Relaxed structures from a DFT study of Cu on Zr's site in free-standing monolayer 1T-ZrS2

They can include metastable forms and reference structures, such as a clean host or a free molecule. Learned potentials proposed many of the starting structures, and made any amorphous part.

A slab (CuS72Zr35, charge -1, net moment 2 μB), relaxed in HSE06:
108
Lattice="22.0655 0 0 -11.0328 19.1093 0 0 0 19" pbc="T T F"
S 7.352 4.244 8.037
S 11.034 4.241 8.036
S 14.715 4.245 8.038
S 9.19 7.434 8.036
S 12.877 7.434 8.037
S 11.034 10.62 8.037
S 1.766 1.019 8.095
S 5.499 1.046 8.057
S 9.189 1.047 8.059
S 12.876 1.047 8.06
S 16.566 1.047 8.056
S 20.298 1.022 8.092
S 3.655 4.24 8.057
S 18.411 4.24 8.058
S 0.001 4.253 8.075
S -1.826 7.433 8.09
S 1.826 7.432 8.09
S 5.501 7.435 8.06
S 16.565 7.435 8.061
S -3.667 10.623 8.089
S 0 10.618 8.101
S 3.667 10.623 8.087
S 7.345 10.628 8.059
S 14.721 10.628 8.061
S -5.509 13.811 8.09
S -1.837 13.8 8.101
S 1.837 13.801 8.101
S 5.51 13.812 8.088
S 9.19 13.824 8.056
S 12.877 13.824 8.057
S -7.349 16.983 8.074
S -3.683 16.975 8.089
S 0.001 16.974 8.087
S 3.683 16.975 8.089
S 7.351 16.983 8.073
S 11.033 17.07 8.093
Cu -0.001 0 9.5
Zr 3.597 -0.001 9.502
Zr 7.326 0 9.5
Zr 11.034 0 9.5
Zr 14.742 0 9.499
Zr 18.471 0.001 9.499
Zr -1.797 3.114 9.503
Zr 1.797 3.114 9.502
Zr 5.491 3.17 9.46
Zr 9.186 3.18 9.468
Zr 12.879 3.179 9.469
Zr 16.574 3.172 9.461
Zr -3.662 6.343 9.501
Zr 0.001 6.342 9.541
Zr 3.663 6.344 9.501
Zr 7.347 6.365 9.468
Zr 11.033 6.37 9.462
Zr 14.719 6.366 9.47
Zr -1.839 9.545 9.532
Zr 1.84 9.545 9.531
Zr -5.516 9.554 9.501
Zr 5.517 9.555 9.499
Zr 9.193 9.564 9.469
Zr 12.873 9.565 9.47
Zr -3.686 12.744 9.532
Zr 0.001 12.74 9.538
Zr 3.687 12.744 9.53
Zr -7.369 12.765 9.501
Zr 7.371 12.766 9.498
Zr 11.032 12.768 9.46
Zr -5.54 15.939 9.539
Zr -1.846 15.93 9.531
Zr 1.847 15.93 9.531
Zr 5.542 15.939 9.539
Zr -9.234 15.993 9.5
Zr 9.235 15.997 9.502
S 0.001 2.042 10.911
S 3.685 2.127 10.928
S 7.351 2.134 10.91
S 11.033 2.136 10.912
S 14.716 2.135 10.911
S 18.382 2.126 10.927
S -1.844 5.287 10.945
S 1.844 5.287 10.945
S 5.524 5.298 10.91
S 9.196 5.309 10.898
S 12.87 5.309 10.899
S 16.542 5.298 10.912
S -3.688 8.482 10.941
S 3.689 8.482 10.94
S 7.366 8.487 10.912
S 11.033 8.491 10.899
S 14.7 8.487 10.913
S -5.531 11.675 10.941
S 5.532 11.675 10.939
S 9.206 11.677 10.91
S 12.859 11.677 10.911
S -7.377 14.87 10.944
S 7.377 14.869 10.943
S 11.033 14.856 10.927
S -9.267 18.09 10.908
S -5.532 18.063 10.944
S -1.843 18.063 10.94
S 1.844 18.063 10.94
S 5.533 18.063 10.943
S 9.265 18.089 10.909
S 0.001 8.49 10.963
S -1.843 11.676 10.964
S 1.844 11.676 10.963
S -3.681 14.866 10.963
S 0.001 14.868 10.963
S 3.682 14.865 10.962

A slab (CuS72Zr35, charge -1), relaxed in HSE06:
108
Lattice="22.0655 0 0 -11.0328 19.1093 0 0 0 19" pbc="T T F"
S 2.038 1.172 7.598
S 5.642 1.08 7.834
S 3.76 4.344 7.826
S -0.105 4.246 7.921
S 7.431 4.291 7.927
S -7.406 16.893 7.94
S 9.242 1.051 8.006
S 11.087 4.258 8.03
S -1.862 7.425 8.035
S 1.829 7.455 7.994
S 5.535 7.481 8.003
S 9.231 7.478 8.035
S -5.535 13.788 8.05
S -3.665 16.963 8.009
S 12.912 1.043 8.1
S 14.749 4.223 8.094
S 18.391 4.182 8.086
S 16.563 7.422 8.068
S 12.897 7.451 8.065
S -3.686 10.615 8.063
S -0.011 10.624 8.064
S 14.706 10.637 8.076
S 3.678 10.651 8.089
S 7.363 10.663 8.11
S 11.031 10.667 8.109
S -1.841 13.79 8.071
S 1.847 13.806 8.136
S 12.814 13.838 8.105
S 0.026 16.966 8.091
S 16.644 0.973 8.25
S 5.511 13.844 8.207
S 3.713 16.954 8.202
S 20.304 0.84 8.312
S 9.168 13.926 8.269
S 10.883 17.157 8.322
S 7.367 16.987 8.387
Zr 3.635 0.078 9.073
Zr 1.884 3.115 9.063
Zr 5.537 3.196 9.269
Zr 7.338 0.001 9.412
Zr 9.209 3.185 9.405
Zr 0.013 6.32 9.42
Zr 3.671 6.355 9.402
Zr 7.364 6.382 9.406
Zr -5.555 15.964 9.442
Cu 0.003 0.002 9.499
Zr 11.033 0 9.495
Zr -1.775 3.074 9.491
Zr 12.892 3.184 9.508
Zr -3.653 6.324 9.493
Zr 11.046 6.378 9.471
Zr 14.732 6.363 9.496
Zr -1.845 9.532 9.489
Zr 1.829 9.538 9.476
Zr -5.517 9.554 9.499
Zr 5.517 9.555 9.498
Zr 9.204 9.572 9.52
Zr 12.878 9.577 9.507
Zr -3.7 12.746 9.499
Zr -0.013 12.732 9.524
Zr -7.381 12.785 9.504
Zr -1.859 15.925 9.487
Zr -9.258 16.036 9.51
Zr 14.729 -0.001 9.58
Zr 16.587 3.145 9.553
Zr 3.669 12.728 9.59
Zr 7.361 12.755 9.595
Zr 11.019 12.79 9.577
Zr 1.824 15.924 9.59
Zr 5.496 15.913 9.728
Zr 9.148 15.994 9.935
Zr 7.398 19.032 9.925
S 3.666 2.122 10.611
S 0.15 1.954 10.681
S 1.864 5.184 10.729
S -5.61 18.136 10.745
S -9.269 18.27 10.689
S 7.321 2.154 10.793
S 5.522 5.266 10.789
S 11.007 2.142 10.903
S -1.783 5.272 10.894
S 9.186 5.303 10.859
S 12.873 5.318 10.925
S 16.566 5.321 10.946
S 0.002 8.443 10.887
S 3.67 8.446 10.886
S -3.673 8.472 10.921
S 7.355 8.459 10.907
S 11.043 8.485 10.932
S 14.718 8.493 10.934
S -5.531 11.687 10.929
S -1.864 11.658 10.931
S -7.358 14.927 10.912
S -3.716 14.886 10.901
S -1.879 18.067 10.892
S 14.698 2.145 10.986
S 1.802 11.632 10.961
S 5.497 11.628 10.993
S 9.203 11.654 11.002
S 12.894 11.683 10.962
S -0.054 14.851 10.964
S 1.79 18.059 10.987
S 18.436 2.216 11.059
S 3.601 14.819 11.069
S 11.137 14.862 11.077
S 7.272 14.764 11.171
S 5.388 18.03 11.162
S 8.99 17.935 11.402

A slab (CuS72Zr35, charge -2, net moment 1 μB), relaxed in r2SCAN+rVV10:
108
Lattice="22.0701 0 0 -11.035 19.1132 0 0 0 19" pbc="T T F"
S 1.967 1.137 7.783
S 5.58 1.064 7.904
S 3.712 4.301 7.905
S 7.399 4.272 7.926
S 9.223 1.049 7.979
S 12.895 1.045 8.033
S -0.053 4.246 7.979
S 14.743 4.234 8.023
S 11.068 4.251 7.977
S -1.841 7.427 8.038
S 1.819 7.443 8.008
S 12.897 7.446 7.998
S 16.576 7.43 8.03
S 5.52 7.462 7.98
S 9.214 7.459 7.976
S -3.674 10.62 8.041
S -0.01 10.62 8.047
S 3.666 10.635 8.04
S 7.352 10.645 8.031
S 11.038 10.65 8.02
S 14.723 10.639 8.028
S -5.522 13.805 8.036
S -1.843 13.795 8.046
S 12.854 13.844 8.049
S -7.382 16.946 7.976
S -3.68 16.967 8.006
S 0.009 16.971 8.041
S 16.602 1.01 8.121
S 18.416 4.21 8.053
S 1.835 13.803 8.073
S 5.502 13.831 8.102
S 9.175 13.876 8.119
S 3.693 16.964 8.103
S 20.287 0.924 8.194
S 7.35 16.987 8.198
S 10.943 17.109 8.193
Zr 3.587 0.037 9.28
Zr 1.826 3.092 9.281
Zr 5.508 3.179 9.319
Zr 7.324 0.003 9.413
Cu 0.151 0.088 9.385
Zr 9.198 3.182 9.387
Zr 12.892 3.178 9.446
Zr 3.665 6.342 9.414
Zr 7.355 6.374 9.389
Zr 11.045 6.376 9.413
Zr 14.736 6.364 9.445
Zr 9.198 9.575 9.444
Zr 12.88 9.579 9.444
Zr 11.036 -0.001 9.458
Zr 14.748 -0.002 9.506
Zr 20.308 3.043 9.5
Zr 16.595 3.15 9.475
Zr -3.648 6.318 9.481
Zr 0.007 6.319 9.476
Zr -1.844 9.535 9.489
Zr 1.836 9.538 9.473
Zr -5.517 9.557 9.47
Zr 5.517 9.557 9.456
Zr -3.7 12.75 9.488
Zr -0.009 12.737 9.5
Zr 3.679 12.739 9.52
Zr -7.386 12.795 9.478
Zr 7.369 12.771 9.505
Zr 11.026 12.795 9.472
Zr -1.857 15.934 9.472
Zr 1.836 15.933 9.523
Zr -5.56 15.962 9.474
Zr 12.791 16.064 9.492
Zr 5.523 15.932 9.612
Zr 9.197 16.025 9.709
Zr 7.448 19.061 9.715
S 0.113 2.043 10.817
S 3.701 2.136 10.763
S 7.349 2.15 10.817
S 1.87 5.259 10.832
S 5.536 5.289 10.818
S 9.198 5.31 10.836
S -5.545 18.102 10.83
S -9.212 18.189 10.814
S 11.023 2.142 10.872
S 14.702 2.141 10.923
S -1.816 5.288 10.918
S 12.871 5.317 10.874
S 16.549 5.311 10.91
S -3.685 8.482 10.915
S 0.004 8.474 10.913
S 3.685 8.472 10.885
S 7.366 8.476 10.871
S 11.039 8.489 10.873
S 14.707 8.492 10.894
S 5.51 11.648 10.933
S -5.533 11.682 10.914
S -1.855 11.671 10.928
S 1.822 11.657 10.936
S 9.206 11.663 10.92
S 12.873 11.678 10.907
S -7.365 14.897 10.915
S -3.695 14.879 10.911
S -0.03 14.863 10.937
S -1.857 18.069 10.884
S 1.806 18.061 10.935
S 18.404 2.172 10.997
S 3.628 14.836 10.99
S 7.302 14.794 11.038
S 11.085 14.852 10.993
S 5.427 18.038 11.04
S 9.005 17.937 11.217

A slab (CuS72Zr35, charge +2, net moment 1 μB), relaxed in HSE06:
108
Lattice="22.0655 0 0 -11.0328 19.1093 0 0 0 19" pbc="T T F"
S 10.77 16.082 7.883
S 5.461 1.029 8.021
S -0.027 4.247 7.971
S 3.666 4.232 7.967
S 7.361 4.248 8.022
S -1.871 7.444 7.991
S 1.849 7.44 7.953
S 5.536 7.428 7.983
S -0.013 10.648 7.999
S 3.693 10.656 8.015
S 9.738 14.282 7.976
S 9.195 1.048 8.054
S 12.911 1.045 8.116
S 14.724 4.235 8.098
S 18.37 4.23 8.055
S 11.049 4.254 8.067
S 12.88 7.439 8.081
S 16.539 7.434 8.07
S 9.209 7.474 8.068
S -3.696 10.627 8.061
S 14.728 10.625 8.127
S 11.048 10.685 8.149
S -5.523 13.771 8.105
S -1.842 13.819 8.061
S 1.846 13.853 8.064
S -7.42 16.939 8.079
S -3.68 16.981 8.05
S 0.023 16.989 8.102
S 1.564 0.928 8.232
S 16.613 1.027 8.157
S 7.36 10.745 8.153
S 12.971 13.706 8.18
S 5.61 13.799 8.219
S 3.732 16.983 8.178
S 20.434 0.949 8.316
S 7.418 16.96 8.313
Zr 1.836 3.236 9.396
Zr 5.512 3.173 9.436
Zr -0.005 6.4 9.357
Zr 3.669 6.358 9.398
Zr 5.487 9.477 9.405
Zr -1.832 9.559 9.44
Zr 1.827 9.56 9.388
Zr 7.341 0.006 9.471
Zr 11.024 0.011 9.517
Zr 9.192 3.184 9.461
Zr 12.868 3.191 9.519
Zr -1.855 3.261 9.471
Zr -3.684 6.388 9.466
Zr 7.37 6.356 9.468
Zr 11.032 6.37 9.507
Zr 14.718 6.354 9.523
Zr -5.493 9.541 9.526
Zr 12.905 9.514 9.519
Zr 9.205 9.56 9.529
Zr -3.658 12.738 9.51
Zr -0.026 12.744 9.472
Zr 3.586 12.761 9.467
Zr -5.484 15.923 9.46
Zr -1.829 15.934 9.514
Zr -7.378 19.1 9.487
Zr 14.71 0.015 9.591
Zr 18.39 0.026 9.645
Cu -0.002 0.076 9.614
Zr 16.55 3.189 9.557
Zr -7.284 12.697 9.627
Zr -9.13 15.825 9.577
Zr 5.511 15.946 9.648
Zr 1.835 15.95 9.578
Zr 11.173 12.702 9.684
Zr 7.122 12.61 9.818
Zr 9.193 15.963 9.892
S 1.819 5.32 10.839
S 5.485 5.307 10.849
S 0.022 8.484 10.836
S 3.659 8.474 10.839
S -9.414 18.108 10.751
S 3.651 2.139 10.851
S 7.325 2.128 10.882
S 11.009 2.137 10.93
S -1.788 5.343 10.889
S 9.175 5.306 10.909
S 12.865 5.315 10.945
S 16.578 5.33 10.943
S -3.628 8.474 10.916
S 7.321 8.488 10.892
S 11.027 8.495 10.95
S 1.83 11.648 10.887
S -1.806 11.66 10.914
S -0.019 14.847 10.946
S -3.688 14.876 10.93
S -5.561 18.051 10.905
S -1.872 18.064 10.926
S 9.462 18.223 10.932
S 14.711 2.145 10.982
S 18.419 2.188 10.982
S 0.017 2.351 11.002
S 14.724 8.481 10.96
S -5.429 11.639 10.999
S 5.377 11.575 11.045
S 9.207 11.733 10.956
S 3.644 14.824 10.995
S -7.329 14.88 10.992
S 1.825 18.065 10.99
S 12.945 11.628 11.051
S 7.363 14.803 11.109
S 11.126 14.83 11.117
S 5.536 18.07 11.073

A slab (CuS72Zr35, charge +1, net moment 2 μB), relaxed in HSE06:
108
Lattice="22.0655 0 0 -11.0328 19.1093 0 0 0 19" pbc="T T F"
S 1.966 1.034 7.776
S -0.072 4.304 7.818
S 3.8 4.303 7.775
S 18.281 4.281 7.924
S -1.894 7.458 7.938
S 1.871 7.464 7.9
S 0 10.628 7.935
S 5.515 1.054 7.957
S 9.204 1.078 7.963
S 12.895 1.085 7.983
S 7.358 4.254 7.986
S 11.043 4.268 8.021
S 5.541 7.438 7.981
S 16.519 7.438 8.027
S -3.71 10.624 7.994
S 3.711 10.631 7.974
S -5.552 13.788 8.042
S -1.851 13.794 7.961
S 1.865 13.799 7.962
S 5.571 13.807 8.047
S -3.701 16.961 7.969
S 0.011 16.987 7.95
S 3.732 16.978 7.997
S 16.649 1.045 8.095
S 14.726 4.254 8.054
S 9.209 7.446 8.055
S 12.87 7.444 8.08
S 7.388 10.629 8.067
S 11.037 10.641 8.132
S 14.686 10.621 8.08
S -7.424 16.918 8.083
S 20.462 1.073 8.159
S 9.221 13.839 8.207
S 12.85 13.815 8.185
S 7.444 17.022 8.189
S 11.024 17.029 8.421
Zr 1.969 3.258 8.948
Zr 20.069 3.38 9.262
Zr 0.021 6.404 9.275
Zr 5.553 3.17 9.408
Zr 9.203 3.183 9.419
Zr 3.688 6.418 9.383
Zr 7.355 6.37 9.444
Zr -3.716 6.472 9.44
Zr -1.827 9.582 9.372
Zr 1.838 9.578 9.361
Zr 5.534 9.571 9.434
Zr -3.673 12.744 9.432
Zr 3.682 12.734 9.428
Zr 0.004 12.757 9.377
Zr -1.833 15.92 9.381
Zr 1.847 15.922 9.385
Zr -7.35 19.094 9.397
Zr -3.679 19.086 9.363
Zr -0.006 19.099 9.384
Zr 3.661 19.1 9.387
Zr 12.856 3.192 9.454
Zr 16.499 3.183 9.523
Zr 11.025 6.375 9.498
Zr 14.696 6.379 9.504
Zr 9.194 9.549 9.527
Zr -5.536 9.596 9.467
Zr 12.869 9.553 9.542
Zr 7.375 12.741 9.547
Zr -7.362 12.752 9.541
Zr -5.514 15.908 9.459
Zr 5.528 15.886 9.481
S -0.191 1.403 9.632
Zr 11.038 12.726 9.623
Zr -9.179 15.919 9.692
Zr 7.299 19.057 9.675
Zr 9.206 15.916 9.75
Cu 11.041 18.275 10.405
S 1.815 5.19 10.638
S 3.509 2.215 10.681
S 7.328 2.11 10.828
S -1.787 5.315 10.784
S 5.471 5.289 10.822
S 0.013 8.472 10.773
S 3.644 8.471 10.823
S -1.81 11.675 10.828
S 1.827 11.669 10.822
S 0.007 14.865 10.815
S -1.833 18.048 10.811
S 1.841 18.045 10.822
S -5.488 18.081 10.836
S 11.021 2.101 10.852
S 14.699 2.098 10.889
S 18.485 2.229 10.873
S 9.171 5.281 10.884
S 12.869 5.286 10.916
S 16.58 5.328 10.901
S -3.637 8.508 10.871
S 7.319 8.466 10.901
S 14.739 8.488 10.936
S 5.467 11.646 10.899
S -5.463 11.665 10.917
S -3.637 14.868 10.856
S 3.647 14.861 10.863
S 11.026 8.466 10.955
S 9.166 11.637 10.999
S 12.907 11.647 11.003
S -7.244 14.824 11
S 7.248 14.805 11.02
S 5.45 18.045 10.953
S 11.058 14.8 11.125
S -8.934 18.014 11.091
S 8.989 17.957 11.225

A slab (CuS72Zr35, charge +1), relaxed in HSE06:
108
Lattice="22.0655 0 0 -11.0328 19.1093 0 0 0 19" pbc="T T F"
S 20.077 1.16 7.804
S 11.043 16.808 7.805
S 5.491 13.767 7.94
S 3.635 16.981 7.94
S 7.296 16.952 7.868
S 12.823 1.099 8.018
S 16.47 1.113 7.95
S 18.36 4.301 8.028
S -0.027 10.585 8.032
S 3.674 10.576 8.005
S 7.363 10.556 8.018
S 9.199 13.707 7.951
S -1.88 13.793 8.032
S 1.806 13.782 7.972
S 12.905 13.75 8.028
S -0.037 17.003 8.005
S 9.169 1.107 8.086
S 11.018 4.267 8.114
S 14.7 4.28 8.078
S -1.857 7.397 8.095
S 1.856 7.376 8.085
S 5.543 7.387 8.086
S 9.204 7.409 8.114
S 12.882 7.438 8.129
S 16.562 7.425 8.142
S -3.703 10.602 8.093
S 11.057 10.591 8.079
S 14.711 10.631 8.143
S -5.555 13.803 8.095
S -3.716 17.028 8.085
S 0.21 4.134 8.225
S 7.329 4.231 8.193
S -7.347 17.224 8.225
S 5.436 1.083 8.291
S 3.656 4.166 8.291
Cu 10.19 18.623 8.885
Zr 20.136 3.135 9.278
Zr 12.783 15.871 9.278
Zr 9.191 15.969 9.305
Zr 7.393 19.085 9.305
Zr 1.838 9.56 9.447
Zr 0.005 12.742 9.432
Zr 3.673 12.743 9.396
Zr 7.352 12.778 9.38
Zr -1.834 15.921 9.447
Zr 1.839 15.918 9.396
Zr 5.514 15.923 9.361
Zr 3.709 19.088 9.38
Zr 7.469 0.02 9.521
Zr 16.517 3.139 9.464
Zr 12.877 3.18 9.501
Zr -0.053 6.392 9.487
Zr 3.752 6.458 9.521
Zr -1.845 9.564 9.504
Zr 5.538 9.606 9.469
Zr 9.193 9.562 9.501
Zr -3.672 12.729 9.504
Zr 10.977 12.735 9.465
Zr -5.523 15.867 9.488
Zr 0.055 19.102 9.469
Zr 9.233 3.212 9.585
Zr 7.398 6.391 9.585
Zr 11.062 6.387 9.564
Zr 14.716 6.364 9.563
Zr 18.373 6.354 9.616
Zr 16.533 9.546 9.561
Zr 12.869 9.563 9.563
Zr 14.689 12.734 9.617
Zr 5.587 3.226 9.736
S 0.954 0.552 9.832
Zr 1.932 3.44 9.931
Zr -7.087 19.062 9.931
S 18.438 2.083 10.813
S 3.668 14.857 10.814
S 7.329 14.852 10.784
S 11.022 14.927 10.813
S 5.493 18.031 10.784
S 9.03 17.953 10.775
S 14.726 2.077 10.892
S -1.814 5.2 10.896
S 0.01 8.483 10.917
S 3.67 8.53 10.927
S -1.824 11.686 10.915
S 1.836 11.682 10.858
S 5.497 11.698 10.856
S 9.162 11.714 10.892
S -7.437 14.939 10.896
S -3.681 14.877 10.917
S 0.003 14.859 10.858
S -1.81 18.023 10.927
S 1.847 18.021 10.856
S 7.435 2.096 11.049
S 11.069 2.094 10.951
S 9.215 5.321 11.012
S 12.879 5.285 10.977
S 16.548 5.251 10.969
S 5.533 5.391 11.048
S -3.656 8.497 10.978
S 7.348 8.54 10.951
S 11.017 8.511 10.977
S 14.71 8.493 10.997
S -5.502 11.695 10.979
S 12.822 11.706 10.969
S 0.095 1.986 11.065
S 1.843 5.471 11.14
S -5.373 17.97 11.141
S -9.265 18.199 11.065
S 3.739 2.159 11.196

A slab (CuS72Zr35, charge +1), relaxed in HSE06:
108
Lattice="22.0655 0 0 -11.0328 19.1093 0 0 0 19" pbc="T T F"
S 10.771 16.099 7.742
S 9.74 14.295 7.819
S 5.504 7.414 7.949
S 12.91 1.049 8.044
S 5.459 1.064 7.97
S 9.186 1.053 7.99
S 7.331 4.241 7.981
S 11.045 4.244 7.992
S 14.749 4.229 8.043
S 1.796 7.415 8.019
S 12.889 7.424 7.985
S 16.569 7.421 8.026
S 9.193 7.458 7.976
S -3.666 10.616 8.014
S -0.014 10.631 7.999
S 3.66 10.641 7.976
S 14.742 10.617 8.015
S 11.044 10.674 8.012
S 12.976 13.72 8.036
S -5.501 13.781 8.004
S -1.833 13.82 8.001
S 1.831 13.851 8.003
S -7.407 16.957 7.968
S -3.673 16.999 7.975
S 0.018 16.996 8.029
S 16.602 1.061 8.081
S 3.565 4.194 8.081
S -1.817 7.419 8.051
S 7.337 10.734 8.051
S 5.585 13.796 8.118
S 3.715 16.997 8.089
S 1.592 1.062 8.189
S 20.405 1.075 8.242
S -0.017 4.211 8.221
S 18.477 4.195 8.154
S 7.401 16.964 8.179
Zr 5.47 9.469 9.349
Zr 3.602 0.011 9.374
Zr 7.319 0.019 9.425
Zr 11.023 0.022 9.446
Zr 5.47 3.187 9.42
Zr 9.179 3.182 9.399
Zr 12.879 3.188 9.448
Zr 3.643 6.326 9.408
Zr 7.359 6.355 9.409
Zr 11.031 6.366 9.41
Zr 12.906 9.515 9.396
Zr 1.825 9.552 9.409
Zr 9.199 9.561 9.409
Zr -3.662 12.744 9.437
Zr -0.031 12.743 9.434
Zr 3.58 12.767 9.399
Zr -9.133 15.836 9.442
Zr -5.487 15.945 9.37
Zr -1.833 15.945 9.446
Zr 14.73 0.026 9.53
Zr 18.442 0.044 9.491
Cu -0.009 0.168 9.534
Zr 16.591 3.2 9.518
Zr -3.659 6.351 9.465
Zr -0.007 6.384 9.538
Zr 14.727 6.353 9.452
Zr -5.482 9.53 9.451
Zr -1.838 9.551 9.456
Zr -7.281 12.7 9.486
Zr 11.172 12.708 9.524
Zr 1.832 15.961 9.505
Zr 5.506 15.966 9.544
Zr 7.115 12.613 9.699
Zr 9.191 15.974 9.743
Zr -1.761 3.195 9.796
Zr 1.751 3.181 9.754
S -9.441 18.104 10.621
S 7.342 2.126 10.839
S 5.517 5.315 10.839
S 9.187 5.316 10.836
S 3.688 8.512 10.832
S 7.341 8.504 10.813
S 11.027 8.511 10.834
S 9.215 11.745 10.819
S -5.577 18.044 10.816
S 9.463 18.214 10.799
S 3.726 2.049 10.916
S 11.011 2.142 10.861
S 14.698 2.142 10.923
S 12.856 5.324 10.864
S 16.543 5.332 10.918
S -3.668 8.512 10.897
S 14.704 8.497 10.869
S 0.017 8.556 10.905
S 12.934 11.642 10.909
S -5.458 11.663 10.903
S -1.823 11.696 10.882
S 1.837 11.686 10.858
S 3.653 14.84 10.912
S -7.349 14.882 10.868
S -3.7 14.887 10.851
S -0.02 14.869 10.884
S -1.87 18.069 10.859
S 1.824 18.07 10.916
S 18.344 2.089 11.021
S -1.859 5.434 11.019
S 1.884 5.426 10.984
S 5.392 11.599 10.966
S 7.376 14.811 10.98
S 11.118 14.827 10.969
S 5.551 18.064 10.963
S 0.019 2.361 11.258

A slab (CuS72Zr35, charge +2, net moment 1 μB), relaxed in HSE06:
108
Lattice="22.0655 0 0 -11.0328 19.1093 0 0 0 19" pbc="T T F"
S 20.057 1.228 7.746
S 11.091 16.758 7.747
S 7.282 16.944 7.764
S 16.422 1.153 7.922
S 9.21 13.645 7.922
S 5.491 13.735 7.925
S 3.608 16.997 7.925
S 3.678 10.559 8.049
S 1.799 13.778 7.993
S -0.049 17.015 8.049
S 12.806 1.112 8.065
S 14.682 4.292 8.135
S 18.352 4.317 8.054
S -1.859 7.404 8.14
S 1.869 7.378 8.139
S 7.366 10.534 8.065
S -3.707 10.599 8.148
S -0.024 10.583 8.078
S 11.058 10.569 8.135
S 12.915 13.735 8.054
S -5.55 13.798 8.14
S -1.88 13.797 8.078
S -3.709 17.039 8.14
S 9.164 1.115 8.163
S 11.006 4.269 8.198
S 5.547 7.379 8.163
S 9.201 7.397 8.198
S 12.871 7.431 8.207
S 16.547 7.428 8.199
S 14.706 10.617 8.199
S 0.208 4.148 8.262
S 7.326 4.23 8.284
S -7.336 17.216 8.263
S 5.442 1.087 8.357
S 3.662 4.169 8.356
Cu 10.228 18.646 8.485
Zr 9.161 15.89 9.161
Zr 7.308 19.098 9.162
Zr 20.119 3.21 9.335
Zr 12.839 15.819 9.335
Zr 5.486 15.907 9.279
Zr 3.664 12.735 9.406
Zr 7.34 12.747 9.39
Zr 1.828 15.915 9.406
Zr 3.676 19.093 9.39
Zr 16.499 3.16 9.504
Zr -0.039 6.407 9.517
Zr 1.838 9.564 9.502
Zr 5.534 9.594 9.531
Zr 0.003 12.741 9.47
Zr 10.986 12.709 9.504
Zr -5.503 15.871 9.518
Zr -1.831 15.919 9.502
Zr 0.043 19.105 9.531
Zr 7.47 0.021 9.601
Zr 12.866 3.185 9.569
Zr 14.704 6.367 9.636
Zr 3.753 6.458 9.601
Zr 9.191 9.55 9.569
Zr 16.536 9.547 9.624
Zr -1.84 9.57 9.55
Zr 12.866 9.551 9.636
Zr -3.665 12.73 9.55
S 1 0.579 9.715
Zr 9.228 3.21 9.676
Zr 7.394 6.386 9.676
Zr 11.054 6.382 9.655
Zr 18.361 6.38 9.651
Zr 14.706 12.711 9.651
Zr 5.583 3.223 9.822
Zr 1.934 3.446 9.974
Zr -7.08 19.061 9.974
S 9.182 18.041 10.478
S 7.36 14.906 10.712
S 5.556 18.031 10.712
S 18.435 2.028 10.776
S 3.704 14.878 10.796
S 10.974 14.951 10.776
S 14.739 2.057 10.925
S -1.82 5.197 10.936
S 1.849 11.697 10.895
S 5.505 11.724 10.881
S 9.151 11.736 10.925
S -7.442 14.934 10.936
S 0.022 14.862 10.894
S 1.874 18.015 10.881
S 0.063 1.924 10.982
S 11.077 2.084 11.024
S 16.559 5.241 11.014
S -3.651 8.494 11.032
S 0.01 8.483 10.964
S 3.669 8.54 10.992
S 7.343 8.551 11.024
S -5.502 11.701 11.032
S -1.817 11.69 10.961
S 12.818 11.72 11.014
S -3.681 14.876 10.965
S -1.802 18.016 10.992
S -9.335 18.204 10.981
S 7.428 2.088 11.132
S 9.213 5.319 11.104
S 12.884 5.278 11.055
S 5.522 5.389 11.132
S 11.013 8.519 11.055
S 14.713 8.495 11.065
S 1.827 5.469 11.195
S -5.381 17.957 11.196
S 3.717 2.146 11.254
